Relaxed structures: Fm-3m Cu(111) on R-3c RhF3(0001)

8 cells of Cu(111) on 2 of RhF3(0001), with [10-1] along [11-20]; the film is strained by −4.2% and −4.2% in the plane and +2.5% along its normal. The learned potential PET-MAD placed the film on the substrate, for up to three pairs of terminations. DFT then relaxed up to 6 Å on each side of the interface, with the rest of the substrate held and the rest of the film rigid, and the same atoms of each slab alone.

The interface (48 Cu, 60 F and 20 Rh atoms), relaxed in r2SCAN+rVV10:
128
Lattice="-2.4186 4.189 0 -7.2556 -4.189 0 0 0 48" pbc="T T F"
F -8.455 0.056 6.99
F -5.665 0.675 7.03
Rh -6.827 -0.967 7.191
F -7.96 -2.61 7.369
F -5.062 -1.779 7.413
F -3.355 2.965 7.391
F -3.136 -0.116 7.499
Rh -0.089 0.044 8.437
Rh -4.674 -0.177 8.505
F -6.4 -2.764 9.61
F -4.05 1.367 9.599
F -1.677 2.801 9.576
F -6.401 -0.036 9.696
F -1.582 -0.015 9.72
F -3.862 -1.394 9.799
Rh -7.231 1.384 10.793
Rh -2.435 1.405 10.763
F -5.629 -1.371 11.914
F -8.091 0 11.914
F -3.254 0 11.914
F -5.629 1.371 11.914
F -0.791 1.371 11.914
F -3.21 2.818 11.914
Rh -7.256 -1.396 13.043
Rh -2.419 -1.396 13.043
F -6.42 -2.793 14.171
F -4.046 -1.422 14.171
F -6.464 0.026 14.171
F -1.627 0.026 14.171
F -4.001 1.396 14.171
F -1.627 2.767 14.171
Rh -4.837 0 15.3
Rh 0 0 15.3
F -8.047 -2.767 16.428
F -5.673 -1.396 16.428
F -8.047 -0.025 16.428
F -3.21 -0.025 16.428
F -5.629 1.422 16.428
F -3.254 2.793 16.428
Rh -4.837 -2.793 17.557
Rh -2.418 1.396 17.557
F -6.464 -2.818 18.685
F -4.046 -1.371 18.685
F -6.42 0 18.685
F -1.583 0 18.685
F -4.046 1.371 18.685
F -1.627 2.818 18.685
Rh -7.256 -1.396 19.814
Rh -2.418 -1.396 19.814
F -5.629 -1.422 20.942
F -8.047 0.026 20.942
F -3.21 0.025 20.942
F -5.673 1.396 20.942
F -0.836 1.396 20.942
F -3.21 2.767 20.942
Rh -4.837 0 22.071
Rh 0 0 22.071
F -6.48 -2.785 23.228
F -8.826 -1.387 23.201
F -4.021 -1.406 23.198
F -6.459 -0.017 23.205
F -1.624 -0.024 23.203
F -4.02 1.426 23.176
Rh -7.263 1.391 24.339
Rh -2.408 1.406 24.323
F -3.267 0.01 25.434
F -5.597 1.393 25.41
F -3.166 2.855 25.431
F -5.67 -1.381 25.455
F -8.079 -0.002 25.494
F -0.832 1.365 25.529
Rh -4.804 2.811 26.533
Rh -7.253 -1.399 26.643
F -3.89 1.458 27.623
F -3.963 -1.464 27.69
F -6.463 0.003 27.745
F -1.58 -0.073 27.812
F -6.5 -2.736 27.88
F -8.719 -1.35 28.022
Rh -4.735 0.011 28.973
Cu -2.373 1.324 29.355
Cu -3.433 3.506 29.603
Cu -6.851 -2.759 29.782
Cu -8.145 -0.707 29.914
Cu -6.727 1.559 30.064
Cu -5.917 -0.779 30.834
Cu -3.205 -0.544 30.813
Cu -4.399 1.576 30.823
Cu -1.116 0.742 31.604
Cu -2.353 2.805 31.694
Cu -8.248 0.778 31.959
Cu -7.309 -1.467 32.626
Cu -4.621 -1.357 32.719
Cu -5.856 0.759 32.672
Cu -4.506 2.936 32.847
Cu -3.286 0.835 32.852
Cu -2.417 4.173 33.88
Cu -8.43 -2.104 34.677
Cu -6.024 -2.145 34.672
Cu -7.256 -0.008 34.654
Cu -4.772 -0.005 34.769
Cu -5.974 2.086 34.781
Cu -2.295 0.013 34.868
Cu -3.517 2.133 34.863
Cu -7.203 -2.802 36.855
Cu -8.412 -0.708 36.855
Cu -5.994 -0.708 36.855
Cu -3.575 -0.708 36.855
Cu -7.203 1.387 36.855
Cu -4.784 1.387 36.855
Cu -2.366 1.387 36.855
Cu -3.575 3.481 36.855
Cu -7.196 -1.405 38.94
Cu -4.777 -1.405 38.94
Cu -8.405 0.689 38.94
Cu -5.987 0.689 38.94
Cu -3.568 0.689 38.94
Cu -1.15 0.689 38.94
Cu -4.777 2.784 38.94
Cu -2.359 2.784 38.94
Cu -8.407 -2.104 41.032
Cu -5.988 -2.104 41.032
Cu -9.616 -0.01 41.032
Cu -7.198 -0.01 41.032
Cu -4.779 -0.01 41.032
Cu -2.361 -0.01 41.032
Cu -5.988 2.085 41.032
Cu -3.57 2.085 41.032

The slab of R-3c RhF3(0001) alone (60 F and 20 Rh atoms), relaxed in r2SCAN+rVV10:
80
Lattice="-2.4186 4.189 0 -7.2556 -4.189 0 0 0 34.56" pbc="T T F"
F -8.455 0.056 6.711
F -5.665 0.675 6.751
Rh -6.827 -0.967 6.912
F -7.96 -2.61 7.09
F -5.062 -1.779 7.134
F -3.355 2.965 7.112
F -3.136 -0.116 7.22
Rh -4.674 -0.177 8.225
Rh -0.089 0.044 8.158
F -6.4 -2.764 9.33
F -4.05 1.367 9.319
F -1.677 2.801 9.296
F -6.401 -0.036 9.417
F -1.582 -0.015 9.44
F -3.862 -1.394 9.52
Rh -7.231 1.384 10.514
Rh -2.435 1.405 10.484
F -5.629 -1.371 11.635
F -8.091 0 11.635
F -3.254 0 11.635
F -5.629 1.371 11.635
F -0.791 1.371 11.635
F -3.21 2.818 11.635
Rh -7.256 -1.396 12.764
Rh -2.419 -1.396 12.764
F -6.42 -2.793 13.892
F -4.046 -1.422 13.892
F -6.464 0.026 13.892
F -1.627 0.026 13.892
F -4.001 1.396 13.892
F -1.627 2.767 13.892
Rh -4.837 0 15.02
Rh 0 0 15.02
F -8.047 -2.767 16.149
F -5.673 -1.396 16.149
F -8.047 -0.025 16.149
F -3.21 -0.025 16.149
F -5.629 1.422 16.149
F -3.254 2.793 16.149
Rh -4.837 -2.793 17.277
Rh -2.418 1.396 17.277
F -6.464 -2.818 18.406
F -4.046 -1.371 18.406
F -6.42 0 18.406
F -1.583 0 18.406
F -4.046 1.371 18.406
F -1.627 2.818 18.406
Rh -7.256 -1.396 19.535
Rh -2.418 -1.396 19.535
F -5.629 -1.422 20.663
F -8.047 0.026 20.663
F -3.21 0.025 20.663
F -5.673 1.396 20.663
F -0.836 1.396 20.663
F -3.21 2.767 20.663
Rh -4.837 0 21.791
Rh 0 0 21.791
F -6.479 -2.731 22.872
F -3.996 -1.368 22.947
F -6.477 0.008 22.903
F -1.601 -0.028 22.943
F -4.018 1.384 22.949
F -1.601 2.758 22.889
Rh -4.881 -2.766 24.02
Rh -2.392 1.385 24.081
F -8.241 -0.008 25.005
F -5.699 -1.342 25.14
F -3.275 2.803 25.117
F -8.017 -2.745 25.249
F -5.713 1.362 25.205
F -3.168 0.005 25.277
Rh -7.422 -1.198 26.326
Rh -4.782 2.739 26.384
F -1.724 2.943 27.296
F -7.093 0.4 27.437
F -4.198 1.175 27.426
F -1.539 -0.179 27.463
Rh -5.337 -0.443 27.665
F -6.491 -2.086 27.831
F -3.72 -1.476 27.783

The strained slab of Fm-3m Cu(111) alone (48 Cu atoms), relaxed in r2SCAN+rVV10:
48
Lattice="-2.4186 4.189 0 -7.2556 -4.189 0 0 0 24" pbc="T T F"
Cu -7.101 -2.767 6.704
Cu -8.31 -0.672 6.704
Cu -5.892 -0.672 6.704
Cu -3.473 -0.672 6.704
Cu -7.101 1.422 6.704
Cu -4.683 1.423 6.704
Cu -2.264 1.422 6.704
Cu -3.473 3.517 6.704
Cu -7.119 -1.38 8.809
Cu -4.7 -1.38 8.809
Cu -8.328 0.714 8.809
Cu -5.909 0.714 8.809
Cu -3.491 0.714 8.809
Cu -1.072 0.714 8.809
Cu -4.7 2.809 8.809
Cu -2.282 2.809 8.809
Cu -8.371 -2.103 10.919
Cu -5.952 -2.103 10.919
Cu -9.58 -0.009 10.919
Cu -7.162 -0.009 10.919
Cu -4.743 -0.009 10.919
Cu -2.325 -0.009 10.919
Cu -5.952 2.086 10.919
Cu -3.534 2.086 10.919
Cu -7.165 -2.803 13.04
Cu -8.374 -0.709 13.04
Cu -5.955 -0.709 13.04
Cu -3.537 -0.709 13.04
Cu -7.165 1.386 13.04
Cu -4.746 1.386 13.04
Cu -2.328 1.386 13.04
Cu -3.537 3.48 13.04
Cu -7.158 -1.406 15.125
Cu -4.739 -1.406 15.125
Cu -8.367 0.688 15.125
Cu -5.948 0.688 15.125
Cu -3.53 0.688 15.125
Cu -1.111 0.688 15.125
Cu -4.739 2.783 15.125
Cu -2.321 2.783 15.125
Cu -8.368 -2.105 17.217
Cu -5.95 -2.105 17.217
Cu -9.578 -0.011 17.217
Cu -7.159 -0.011 17.217
Cu -4.741 -0.011 17.217
Cu -2.322 -0.011 17.217
Cu -5.95 2.084 17.217
Cu -3.531 2.084 17.217
